Relaxed surfaces of NiGeTeO6 (P42nm)

Miller indices refer to the conventional cell with roughly a = 4.5 Å, c = 9.0 Å. A slab's termination, or an adsorbate's site, needn't be the most stable one. Unless it was free, the lattice is the bulk crystal's, which may come from another functional.

A (103) slab (20 Ge, 20 Ni, 120 O and 20 Te atoms), relaxed in r2SCAN+rVV10+U with the first 60 atoms held:
180
Lattice="9.0685 0 0 0 16.2638 0 0 0 25.8151" pbc="T T F"
O 3.188 7.117 11.096
O 7.722 7.117 11.096
O 3.614 15.249 11.096
O 8.148 15.249 11.096
O 3.166 1.634 11.229
O 7.701 1.634 11.229
O 3.686 4.444 11.171
O 8.221 4.444 11.171
O 3.635 9.766 11.229
O 8.169 9.766 11.229
O 3.115 12.576 11.171
O 7.649 12.576 11.171
O 0.921 0.525 12.106
O 5.455 0.525 12.106
O 0.848 5.863 12.101
O 5.382 5.863 12.101
O 1.347 8.657 12.106
O 5.881 8.657 12.106
O 1.419 13.994 12.101
O 5.953 13.994 12.101
O 1.368 3.139 12.215
O 5.902 3.139 12.215
O 0.899 11.271 12.215
O 5.434 11.271 12.215
Ge 2.267 1.624 12.885
Ge 6.801 1.624 12.885
Te 0 4.322 12.905
Te 4.534 4.322 12.905
Ni 2.267 7.033 12.903
Ni 6.801 7.033 12.903
Ge 0 9.756 12.885
Ge 4.534 9.756 12.885
Te 2.267 12.454 12.905
Te 6.801 12.454 12.905
Ni 0 15.165 12.903
Ni 4.534 15.165 12.903
O 3.614 2.777 13.582
O 8.148 2.777 13.582
O 3.188 10.909 13.582
O 7.722 10.909 13.582
O 3.115 0.105 13.657
O 7.649 0.105 13.657
O 3.166 5.427 13.714
O 7.701 5.427 13.714
O 3.686 8.237 13.657
O 8.221 8.237 13.657
O 3.635 13.559 13.714
O 8.169 13.559 13.714
O 1.419 1.523 14.586
O 5.953 1.523 14.586
O 0.921 4.317 14.591
O 5.455 4.317 14.591
O 0.848 9.655 14.586
O 5.382 9.655 14.586
O 1.347 12.449 14.591
O 5.881 12.449 14.591
O 1.368 6.931 14.7
O 5.902 6.931 14.7
O 0.899 15.063 14.7
O 5.434 15.063 14.7
O 1.16 1.111 7.032
O 5.694 1.111 7.032
O 1.677 6.39 7.039
O 6.211 6.39 7.039
O 1.107 9.243 7.032
O 5.641 9.242 7.032
O 0.591 14.522 7.039
O 5.125 14.522 7.039
O 0.851 3.813 7.246
O 5.386 3.813 7.246
O 1.416 11.945 7.246
O 5.95 11.945 7.246
Ni 0.249 7.731 7.865
Ni 4.783 7.731 7.865
Ni 2.018 15.863 7.865
Ni 6.553 15.863 7.865
Ge 0.235 2.221 7.961
Ge 4.77 2.221 7.961
Te 2.2 4.931 7.999
Te 6.734 4.931 7.999
Ge 2.032 10.353 7.961
Ge 6.566 10.353 7.961
Te 0.067 13.063 7.999
Te 4.601 13.063 7.999
O 3.168 3.275 8.429
O 7.703 3.275 8.429
O 3.633 11.407 8.429
O 8.167 11.407 8.429
O 3.618 0.701 8.714
O 8.153 0.701 8.714
O 3.738 5.975 8.689
O 8.273 5.974 8.689
O 3.183 8.833 8.714
O 7.717 8.833 8.714
O 3.063 14.106 8.689
O 7.597 14.106 8.689
O 0.851 2.108 9.698
O 5.386 2.108 9.698
O 1.41 4.883 9.711
O 5.944 4.883 9.711
O 0.93 7.485 9.714
O 5.464 7.485 9.714
O 1.416 10.24 9.698
O 5.95 10.24 9.698
O 0.857 13.015 9.711
O 5.391 13.015 9.711
O 1.337 15.617 9.714
O 5.872 15.617 9.714
Te 4.502 0.533 10.407
Te 9.036 0.533 10.407
Ni 2.312 3.23 10.421
Ni 6.847 3.23 10.421
Ge 4.53 5.985 10.397
Ge 9.064 5.985 10.397
Te 2.3 8.665 10.407
Te 6.834 8.665 10.407
Ni 4.489 11.362 10.421
Ni 9.023 11.362 10.421
Ge 2.272 14.117 10.397
Ge 6.806 14.117 10.397
Ni 0.037 2.706 15.388
Ni 4.571 2.706 15.388
Ge 2.227 5.424 15.38
Ge 6.761 5.424 15.38
Te 0 8.102 15.391
Te 4.534 8.102 15.391
Ni 2.23 10.838 15.388
Ni 6.765 10.838 15.388
Ge 0.04 13.555 15.38
Ge 4.574 13.555 15.38
Te 2.267 16.233 15.391
Te 6.802 16.233 15.391
O 3.682 1.091 16.113
O 8.216 1.091 16.113
O 3.107 3.878 16.07
O 7.641 3.878 16.07
O 3.574 6.564 16.079
O 8.108 6.564 16.078
O 3.12 9.223 16.113
O 7.654 9.223 16.113
O 3.695 12.01 16.07
O 8.229 12.009 16.07
O 3.228 14.695 16.079
O 7.762 14.695 16.078
O 1.445 0 17.11
O 5.979 0 17.11
O 1.339 5.263 17.08
O 5.873 5.263 17.08
O 0.822 8.132 17.11
O 5.356 8.132 17.11
O 0.928 13.395 17.08
O 5.463 13.395 17.08
O 0.804 2.64 17.363
O 5.339 2.64 17.363
O 1.463 10.771 17.363
O 5.997 10.771 17.363
Ge 4.397 1.016 17.792
Ge 8.931 1.015 17.792
Te 2.382 3.754 17.817
Te 6.917 3.754 17.817
Ge 2.405 9.147 17.792
Ge 6.939 9.147 17.792
Te 4.419 11.886 17.817
Te 8.953 11.886 17.817
Ni 4.189 6.563 17.987
Ni 8.723 6.563 17.987
Ni 2.613 14.695 17.987
Ni 7.147 14.695 17.987
O 3.087 2.179 18.565
O 7.621 2.179 18.565
O 3.715 10.311 18.565
O 8.249 10.311 18.565
O 2.861 7.808 18.747
O 7.396 7.808 18.747
O 3.94 15.94 18.747
O 8.474 15.94 18.747
O 3.44 4.899 18.799
O 7.975 4.899 18.799
O 3.361 13.031 18.799
O 7.895 13.031 18.799

A (110) slab (16 Ge, 16 Ni, 96 O and 16 Te atoms), relaxed in r2SCAN+rVV10+U:
144
Lattice="8.915 0 0 0 12.8247 0 0 0 26.4824" pbc="T T F"
O 1.587 0.001 7.119
O 7.373 0 7.057
O 1.587 6.413 7.119
O 4.478 6.409 7.052
O 7.373 6.412 7.057
O 4.478 12.822 7.052
Ge 2.974 -0.001 8.149
Ge 2.974 6.411 8.149
Te 5.978 6.411 8.234
Te 5.978 12.823 8.234
O 2.923 1.975 8.296
O 6.054 2.005 8.296
O 2.922 4.434 8.29
O 6.054 4.405 8.295
Ni 0.04 6.411 8.282
O 2.923 8.387 8.296
O 6.054 8.417 8.296
O 2.922 10.846 8.29
O 6.054 10.817 8.295
Ni 0.04 12.823 8.282
O 8.874 2.015 8.361
O 8.874 4.394 8.358
O 8.874 8.428 8.361
O 8.874 10.807 8.358
Ni 4.484 3.205 8.483
Ni 4.484 9.617 8.483
Te 1.492 3.205 8.569
Ge 7.396 3.205 8.632
Te 1.492 9.617 8.569
Ge 7.396 9.618 8.632
O 4.438 0 9.477
O 4.438 6.412 9.477
O 1.575 6.409 9.675
O 7.336 6.41 9.686
O 1.575 12.822 9.675
O 7.336 12.822 9.686
O 1.545 3.208 10.428
O 7.376 3.207 10.421
O 1.545 9.62 10.428
O 7.376 9.62 10.421
O 4.431 3.206 10.481
O 4.431 9.618 10.481
Ni 4.452 0 11.5
Ge 7.403 0 11.543
Ni 4.452 6.412 11.5
Ge 7.403 6.412 11.543
Te 1.487 0 11.564
O 8.878 1.204 11.63
O 2.91 1.317 11.622
O 6.002 1.283 11.615
O 2.91 5.095 11.625
O 6.002 5.13 11.617
O 8.878 5.208 11.631
Te 1.487 6.412 11.564
O 8.878 7.617 11.63
O 2.91 7.73 11.622
O 6.002 7.695 11.615
O 2.91 11.507 11.625
O 6.002 11.542 11.617
O 8.878 11.62 11.631
Ge 2.965 3.206 11.733
Te 5.927 3.206 11.718
Ni 8.91 3.206 11.744
Ge 2.965 9.619 11.733
Te 5.927 9.619 11.718
Ni 8.91 9.618 11.744
O 4.426 3.206 12.914
O 4.426 9.618 12.914
O 1.567 3.206 12.963
O 7.34 3.205 12.997
O 1.567 9.618 12.963
O 7.34 9.618 12.997
O 1.567 0.001 13.52
O 7.34 0.001 13.485
O 1.567 6.413 13.52
O 7.34 6.413 13.485
O 4.425 0.001 13.568
O 4.425 6.413 13.568
Ge 2.965 0 14.75
Ni 8.91 0 14.739
Ge 2.965 6.413 14.75
Ni 8.91 6.413 14.739
Te 5.927 0 14.765
Te 5.927 6.413 14.765
O 2.91 1.889 14.86
O 6.002 1.924 14.867
O 8.878 2.002 14.853
Te 1.487 3.207 14.919
Ge 7.403 3.207 14.939
O 8.878 4.411 14.852
O 2.91 4.524 14.859
O 6.002 4.489 14.866
O 2.91 8.302 14.86
O 6.002 8.336 14.867
O 8.878 8.415 14.853
Te 1.487 9.619 14.919
Ge 7.403 9.619 14.939
O 8.878 10.823 14.852
O 2.91 10.936 14.859
O 6.002 10.902 14.866
Ni 4.452 3.207 14.983
Ni 4.452 9.619 14.983
O 4.431 0 16.001
O 4.431 6.413 16.001
O 1.546 0 16.054
O 7.376 0 16.062
O 1.546 6.412 16.054
O 7.376 6.412 16.062
O 1.575 3.208 16.807
O 7.336 3.209 16.797
O 1.575 9.62 16.807
O 7.336 9.621 16.797
O 4.438 3.207 17.006
O 4.438 9.62 17.006
Te 1.493 0.002 17.914
Ge 7.397 0.002 17.851
Te 1.493 6.414 17.914
Ge 7.397 6.414 17.851
Ni 4.484 0.001 17.999
Ni 4.484 6.413 17.999
O 8.874 1.191 18.123
O 8.875 5.224 18.124
O 8.874 7.604 18.123
O 8.875 11.637 18.124
O 2.923 1.23 18.19
O 6.054 1.202 18.187
Ni 0.041 3.208 18.2
Te 5.978 3.208 18.249
O 2.922 5.184 18.19
O 6.055 5.214 18.188
O 2.923 7.643 18.19
O 6.054 7.614 18.187
Ni 0.041 9.62 18.2
Te 5.978 9.62 18.249
O 2.922 11.596 18.19
O 6.055 11.626 18.188
Ge 2.974 3.207 18.335
Ge 2.974 9.62 18.335
O 1.586 3.206 19.363
O 4.479 3.209 19.431
O 7.373 3.206 19.426
O 1.586 9.618 19.363
O 4.479 9.621 19.431
O 7.373 9.618 19.426

A (100) slab (8 Ge, 8 Ni, 48 O and 8 Te atoms), relaxed in r2SCAN+rVV10+U:
72
Lattice="4.5342 0 0 0 8.915 0 0 0 31.971" pbc="T T F"
O 2.889 2.841 6.946
O 2.831 6.121 6.99
O 3.169 0.022 7.155
Ni 2.238 4.52 7.952
Ge 2.452 7.424 8.029
Te 2.38 1.491 8.072
O 1.329 8.887 8.727
O 1.224 2.877 8.848
O 1.254 6.046 8.87
O 3.606 1.557 9.494
O 3.633 4.424 9.467
O 3.572 7.399 9.475
Ni 0.06 0.001 10.321
Ge 0.024 2.971 10.314
Te 0.01 5.94 10.295
O 0.882 4.423 11.133
O 0.974 1.569 11.168
O 0.969 7.356 11.214
O 3.245 2.905 11.691
O 3.213 6.01 11.701
O 3.17 8.891 11.754
Te 2.301 1.489 12.585
Ni 2.292 4.457 12.581
Ge 2.293 7.407 12.574
O 1.433 8.889 13.413
O 1.357 2.9 13.485
O 1.381 6.016 13.466
O 3.626 7.359 13.941
O 3.648 1.56 13.971
O 3.701 4.428 14.014
Te 0.026 5.946 14.848
Ni 0.028 0.001 14.85
Ge 0.027 2.951 14.854
O 0.94 1.56 15.739
O 0.885 4.43 15.689
O 0.96 7.359 15.757
O 3.227 2.902 16.215
O 3.207 6.018 16.233
O 3.153 8.887 16.283
Te 2.293 1.489 17.123
Ni 2.295 4.458 17.121
Ge 2.294 7.409 17.117
O 1.359 2.902 18.03
O 1.381 6.018 18
O 1.434 8.886 17.957
O 3.648 1.559 18.505
O 3.624 7.357 18.486
O 3.7 4.432 18.558
Ni 0.024 0 19.39
Ge 0.026 2.95 19.397
Te 0.034 5.947 19.386
O 0.903 4.434 20.217
O 0.946 1.553 20.27
O 0.978 7.363 20.28
O 3.236 2.899 20.758
O 3.241 6.027 20.803
O 3.149 8.881 20.839
Te 2.277 1.483 21.676
Ni 2.328 4.459 21.651
Ge 2.292 7.428 21.658
O 1.305 2.942 22.496
O 1.339 6.015 22.477
O 1.366 8.882 22.504
O 3.52 1.589 23.101
O 3.491 7.335 23.123
O 3.596 4.43 23.245
Ge 0.184 2.967 23.942
Te 0.113 5.949 23.899
Ni 4.505 0.063 24.019
O 0.902 4.479 24.816
O 0.564 1.664 24.981
O 0.622 7.299 25.025

A (212) slab (12 Ge, 12 Ni, 72 O and 12 Te atoms), relaxed in r2SCAN+rVV10+U with the first 42 atoms held:
108
Lattice="10.0018 0 0 2.0556 9.9283 0 0 0 25.7387" pbc="T T F"
O 2.282 9.494 10.822
Ni 0.896 2.921 10.946
O 1.514 6.286 11.047
Ge 8.527 0.305 11.245
O 2.694 3.781 11.226
O 6.514 6.808 11.279
O 7.694 4.209 11.416
Te 8.251 7.61 11.562
O 6.879 1.057 11.767
O 9.928 8.524 11.772
Ni 5.897 4.991 11.869
O 4.927 8.913 11.946
O 1.878 1.485 11.958
Ge 3.526 2.376 12.168
O 4.092 5.786 12.349
O 5.228 3.185 12.435
O 9.093 6.175 12.522
Te 3.25 9.681 12.485
O 10.229 3.707 12.667
Ni 10.898 7.062 12.792
O 9.46 0.499 12.892
O 4.459 1.021 13.125
Ge 8.527 4.447 13.091
O 2.694 7.922 13.071
O 7.694 8.35 13.262
Te 6.195 1.824 13.408
O 7.872 2.738 13.618
O 6.879 5.199 13.613
Ni 5.897 9.133 13.715
O 2.871 3.127 13.792
O 1.878 5.627 13.804
Ge 3.526 6.518 14.014
O 4.092 9.927 14.194
Te 1.194 3.894 14.331
O 5.228 7.327 14.28
O 7.037 0.388 14.368
O 10.229 7.849 14.513
Ni 8.843 1.275 14.638
O 9.46 4.641 14.738
O 0.638 2.135 14.917
Ge 8.527 8.588 14.936
O 4.459 5.163 14.971
O 2.21 1.504 7.086
O 8.473 8.17 7.624
Te 10.049 9.135 7.84
O 0.057 0.077 7.938
O 9.517 5.793 7.852
Ge 0.614 1.707 7.972
O 9.146 2.721 7.997
O 4.181 3.205 8.01
O 4.977 0.637 8.187
Ni 7.896 6.596 8.326
O 7.184 4.719 8.6
O 6.22 7.257 8.648
O 11.188 7.786 8.648
Te 3.384 1.395 8.668
Ge 5.553 3.824 8.847
O 2.298 5.329 8.949
Ni 2.94 8.697 9.131
O 1.663 2.141 9.343
Ge 10.598 6.072 9.258
O 4.769 9.546 9.267
O 6.65 2.545 9.452
O 7.691 0.021 9.564
Te 8.354 3.475 9.674
Ni 5.874 0.782 10.016
O 9.969 4.379 9.995
O 8.943 6.835 9.971
O 3.936 7.261 10.047
O 4.929 4.829 10.127
Ge 5.653 8.094 10.148
O 4.14 1.752 10.442
O 9.133 1.994 10.607
Te 3.187 5.563 10.633
O 7.279 8.977 10.61
O 5.654 2.562 15.092
Te 6.149 6.019 15.326
O 7.877 6.909 15.532
O 6.888 9.331 15.461
Ni 3.905 3.369 15.602
O 2.833 7.186 15.627
O 11.881 9.801 15.657
Ge 1.453 0.729 15.907
O 2.025 4.099 16.05
O 3.178 1.559 16.214
O 7.092 4.575 16.199
Te 11.21 8.072 16.218
O 8.142 2.105 16.277
Ni 8.822 5.398 16.446
O 9.438 8.84 16.623
Ge 6.447 2.948 16.809
O 10.479 6.302 16.796
O 4.452 9.307 16.947
Te 4.167 0.123 17.043
O 5.551 6.663 16.96
O 4.84 3.628 17.27
O 5.736 1.255 17.375
Ni 3.721 7.144 17.439
O 0.809 1.605 17.511
Ge 1.479 4.986 17.516
Te 9.077 2.225 17.904
O 9.887 4.099 17.874
O 2.02 8.192 17.853
O 2.836 5.509 18.338
Ni 8.897 9.835 18.257
O 7.472 3.16 18.388
O 6.996 9.06 18.39
O 8.534 0.703 18.809

A (101) slab (12 Ge, 12 Ni, 72 O and 12 Te atoms), relaxed in r2SCAN+rVV10+U with the first 36 atoms held:
108
Lattice="9.0685 0 0 0 10.0018 0 0 0 25.2476" pbc="T T F"
O 3.115 4.774 11.172
O 7.649 4.774 11.172
O 3.686 9.775 11.172
O 8.221 9.775 11.172
Ge 0 1.475 11.257
Ge 4.534 1.475 11.257
Ge 2.267 6.476 11.257
Ge 6.801 6.476 11.257
O 0.899 3.123 11.428
O 5.434 3.123 11.428
O 1.368 8.124 11.428
O 5.902 8.124 11.428
O 3.188 2.13 12.435
O 7.722 2.13 12.435
O 3.614 7.131 12.435
O 8.148 7.131 12.435
Te 2.267 3.807 12.615
Te 6.801 3.807 12.615
Te 0 8.808 12.615
Te 4.534 8.808 12.615
O 0.848 0.542 12.683
O 5.382 0.542 12.683
O 1.419 5.543 12.683
O 5.953 5.543 12.683
O 3.635 4.363 13.866
O 8.169 4.363 13.866
O 3.166 9.364 13.866
O 7.701 9.364 13.866
Ni 2.267 1.159 13.961
Ni 6.801 1.159 13.961
Ni 0 6.16 13.961
Ni 4.534 6.16 13.961
O 1.347 2.964 14.076
O 5.881 2.964 14.076
O 0.921 7.965 14.076
O 5.455 7.965 14.076
O 7.127 3.67 6.047
O 5.456 0.683 6.884
O 2.856 2.857 7.031
O 8.501 7.812 7.003
O 3.756 7.829 7.106
O 0.946 0.858 7.204
O 1.277 5.852 7.161
Ge 6.642 4.6 7.314
O 5.795 6.16 7.256
Ge 4.553 9.41 7.496
Ge 2.173 4.437 7.625
Ge 0.064 9.401 7.669
O 3.148 0.083 8.375
Te 6.814 1.787 8.399
O 3.632 5.087 8.358
O 8.103 5.092 8.354
Te 2.2 1.729 8.514
Te 0.024 6.696 8.502
O 7.713 9.923 8.466
O 5.869 3.577 8.609
Te 4.56 6.785 8.555
O 1.207 3.393 8.708
O 1.048 8.347 8.722
O 5.432 8.473 8.769
O 5.776 0.938 9.84
O 3.541 2.33 9.76
O 8.13 2.276 9.846
O 3.201 7.295 9.817
O 7.765 7.303 9.782
O 1.277 0.847 9.933
O 1.002 5.837 9.911
Ni 4.538 4.11 9.952
Ni 8.977 4.084 9.983
O 5.489 5.909 9.982
Ni 2.317 9.101 9.995
Ni 6.81 9.13 10
O 3.702 1.86 15.207
O 8.235 1.86 15.209
O 3.1 6.851 15.224
O 7.635 6.851 15.224
Ge 0.055 3.547 15.325
Ge 4.591 3.547 15.326
Ge 2.226 8.545 15.316
Ge 6.762 8.545 15.315
O 0.99 5.172 15.42
O 5.525 5.171 15.419
O 1.304 0.173 15.469
O 5.837 0.173 15.467
O 3.35 4.245 16.509
O 7.883 4.243 16.509
O 3.502 9.215 16.472
O 8.035 9.217 16.473
Te 4.473 0.902 16.729
Te 9.007 0.904 16.731
O 0.944 2.578 16.693
O 5.477 2.577 16.692
Te 2.301 5.869 16.728
Te 6.836 5.869 16.727
O 1.341 7.58 16.689
O 5.877 7.58 16.689
Ni 4.48 8.2 17.807
Ni 9.012 8.201 17.808
Ni 2.367 3.208 17.859
Ni 6.898 3.207 17.859
O 3.264 1.552 17.979
O 7.8 1.555 17.981
O 3.569 6.658 17.961
O 8.105 6.657 17.96
O 1.501 4.955 18.123
O 6.036 4.954 18.122
O 0.732 9.844 18.133
O 5.267 9.844 18.132

A (110) slab (16 Ge, 16 Ni, 96 O and 16 Te atoms), relaxed in r2SCAN+rVV10+U:
144
Lattice="8.915 0 0 0 12.8247 0 0 0 27.7474" pbc="T T F"
O 1.446 3.214 7.109
O 1.446 9.625 7.109
O 7.414 0 7.749
O 7.414 6.413 7.749
O 4.43 0.001 7.878
O 4.43 6.413 7.878
Te 6.019 0.002 8.92
O 6.042 1.999 8.946
Te 1.455 3.209 8.883
O 6.042 4.416 8.947
Te 6.019 6.414 8.92
O 6.042 8.411 8.946
Te 1.455 9.621 8.883
O 6.042 10.828 8.947
O 2.923 1.842 8.992
O 2.925 4.572 9
O 2.924 8.255 8.992
O 2.925 10.984 8.999
Ni 8.839 0.002 9.105
O 8.811 1.999 9.112
Ni 4.458 3.206 9.075
O 8.812 4.418 9.119
Ni 8.839 6.414 9.105
O 8.811 8.411 9.112
Ni 4.458 9.619 9.075
O 8.812 10.83 9.118
Ge 3.159 0.002 9.249
Ge 3.159 6.414 9.249
Ge 7.411 3.207 9.278
Ge 7.411 9.62 9.278
O 1.583 0.003 10.269
O 4.6 0.004 10.325
O 1.583 6.415 10.269
O 4.6 6.416 10.325
O 7.326 0.003 10.399
O 7.325 6.415 10.399
O 1.567 3.205 10.913
O 1.567 9.618 10.913
O 4.455 3.206 11.068
O 7.338 3.205 11.071
O 4.455 9.618 11.068
O 7.338 9.618 11.071
O 2.904 1.297 12.224
Ge 2.918 3.207 12.193
O 2.903 5.117 12.22
O 2.904 7.709 12.224
Ge 2.918 9.619 12.193
O 2.903 11.529 12.22
Te 1.491 0.001 12.258
Ni 4.47 0.001 12.296
Ge 7.406 0 12.257
O 8.902 1.202 12.257
O 6.011 1.283 12.34
Ni 0.033 3.207 12.271
O 6.011 5.13 12.338
O 8.902 5.212 12.253
Te 1.491 6.413 12.258
Ni 4.47 6.413 12.296
Ge 7.406 6.413 12.257
O 8.902 7.614 12.257
O 6.011 7.696 12.34
Ni 0.033 9.619 12.271
O 6.011 11.542 12.337
O 8.902 11.624 12.253
Te 5.921 3.207 12.353
Te 5.921 9.619 12.353
O 1.581 3.208 13.541
O 4.368 3.209 13.467
O 1.581 9.62 13.541
O 4.368 9.622 13.467
O 7.387 3.21 13.599
O 7.387 9.622 13.599
O 7.387 6.41 14.15
O 7.387 12.823 14.149
O 1.58 -0.001 14.207
O 1.58 6.412 14.208
O 4.368 6.411 14.282
O 4.368 12.823 14.281
Te 5.921 0.001 15.395
O 6.011 1.924 15.408
O 6.011 4.49 15.411
Te 5.921 6.413 15.396
O 6.011 8.336 15.408
O 6.011 10.902 15.411
Ni 0.033 0.001 15.478
O 2.903 1.91 15.525
O 8.902 2.005 15.491
Te 1.491 3.207 15.491
Ni 4.47 3.206 15.453
Ge 7.406 3.207 15.492
O 8.902 4.408 15.496
O 2.904 4.503 15.529
Ni 0.033 6.413 15.478
O 2.903 8.323 15.525
O 8.902 8.418 15.491
Te 1.491 9.619 15.491
Ni 4.47 9.619 15.453
Ge 7.406 9.619 15.492
O 8.902 10.821 15.496
O 2.903 10.915 15.529
Ge 2.918 0 15.556
Ge 2.918 6.413 15.556
O 4.455 0.002 16.68
O 7.338 0.002 16.677
O 4.455 6.414 16.68
O 7.338 6.415 16.677
O 1.567 0.002 16.835
O 1.567 6.414 16.836
O 4.6 3.204 17.423
O 7.326 3.204 17.35
O 4.6 9.616 17.423
O 7.326 9.617 17.35
O 1.583 3.205 17.48
O 1.583 9.617 17.48
Ge 7.411 0 18.471
Ge 3.159 3.206 18.499
Ge 7.411 6.412 18.471
Ge 3.159 9.618 18.499
O 8.811 1.209 18.636
Ni 8.839 3.206 18.644
O 8.812 5.202 18.631
O 8.811 7.621 18.636
Ni 8.839 9.618 18.644
O 8.812 11.615 18.631
Ni 4.458 0.001 18.673
O 2.924 5.048 18.75
Ni 4.458 6.413 18.674
O 2.924 11.46 18.749
O 6.042 1.208 18.803
O 2.924 1.365 18.755
Te 6.019 3.206 18.829
O 6.042 5.204 18.801
O 6.042 7.621 18.803
O 2.924 7.777 18.755
Te 6.019 9.618 18.829
O 6.042 11.616 18.801
Te 1.455 -0.001 18.866
Te 1.455 6.411 18.866
O 4.43 3.207 19.871
O 4.43 9.619 19.87
O 7.414 3.207 20
O 7.414 9.62 20
O 1.447 6.407 20.639
O 1.447 12.821 20.639

A (102) slab (8 Ge, 8 Ni, 48 O and 8 Te atoms, net moment 2 μB), relaxed in r2SCAN+rVV10+U with the first 29 atoms held:
72
Lattice="4.5342 0 0 0 12.7167 0 0 0 27.3033" pbc="T T F"
Te 2.267 12.148 11.217
O 0.921 7.74 11.28
O 3.188 1.078 11.579
Ni 0 9.488 11.745
O 1.368 5.198 11.898
O 3.635 11.223 12.227
O 0.848 2.505 12.319
Ge 2.267 6.815 12.26
O 3.115 8.456 12.719
Te 0 4.173 12.806
O 1.347 12.482 12.87
O 3.614 5.82 13.168
Ni 2.267 1.513 13.335
O 0.899 9.94 13.487
O 3.166 3.247 13.816
Ge 0 11.557 13.849
O 1.419 7.246 13.908
O 3.686 0.481 14.309
Te 2.267 8.914 14.395
O 0.921 4.507 14.459
O 3.188 10.562 14.758
Ni 0 6.255 14.924
O 1.368 1.965 15.077
Ge 2.267 3.582 15.438
O 3.635 7.989 15.405
O 0.848 11.988 15.497
O 3.115 5.222 15.898
Te 0 0.939 15.985
O 1.347 9.249 16.048
O 0.851 3.978 6.951
O 1.266 0.907 7.537
Te 2.167 2.504 7.931
Ge 4.514 5.111 7.903
O 3.853 6.81 7.852
O 1.047 10.936 8.075
O 3.105 4.266 8.508
Ni 0.109 12.551 8.585
O 1.415 8.38 8.702
O 3.598 1.58 9.036
Ge 2.058 10.01 9.183
O 0.898 5.713 9.324
O 1.279 2.975 9.608
Te 0.017 7.434 9.577
O 3.132 11.628 9.562
O 3.634 9.12 9.823
Ni 2.281 4.693 10.219
O 0.895 0.413 10.313
Ge 4.513 2.047 10.62
O 3.176 6.508 10.62
O 1.416 10.462 10.835
O 3.688 3.692 11.13
O 3.585 2.558 16.367
Ni 2.227 10.98 16.506
O 0.982 6.701 16.651
O 3.14 12.684 16.926
Ge 0.065 8.269 17.004
O 1.385 3.978 17.127
O 3.69 9.967 17.395
Te 2.306 5.624 17.643
O 0.839 1.231 17.688
O 3.318 7.331 17.917
Ni 4.28 2.962 18.203
O 1.454 11.442 18.45
Ge 2.4 0.421 18.524
O 3.677 4.697 18.561
O 0.93 8.858 18.64
Te 4.395 10.464 19.061
O 2.93 1.904 19.191
O 1.57 6.154 19.292
Ni 2.407 7.904 19.52
O 3.682 12.127 19.552
O 3.384 9.457 20.252
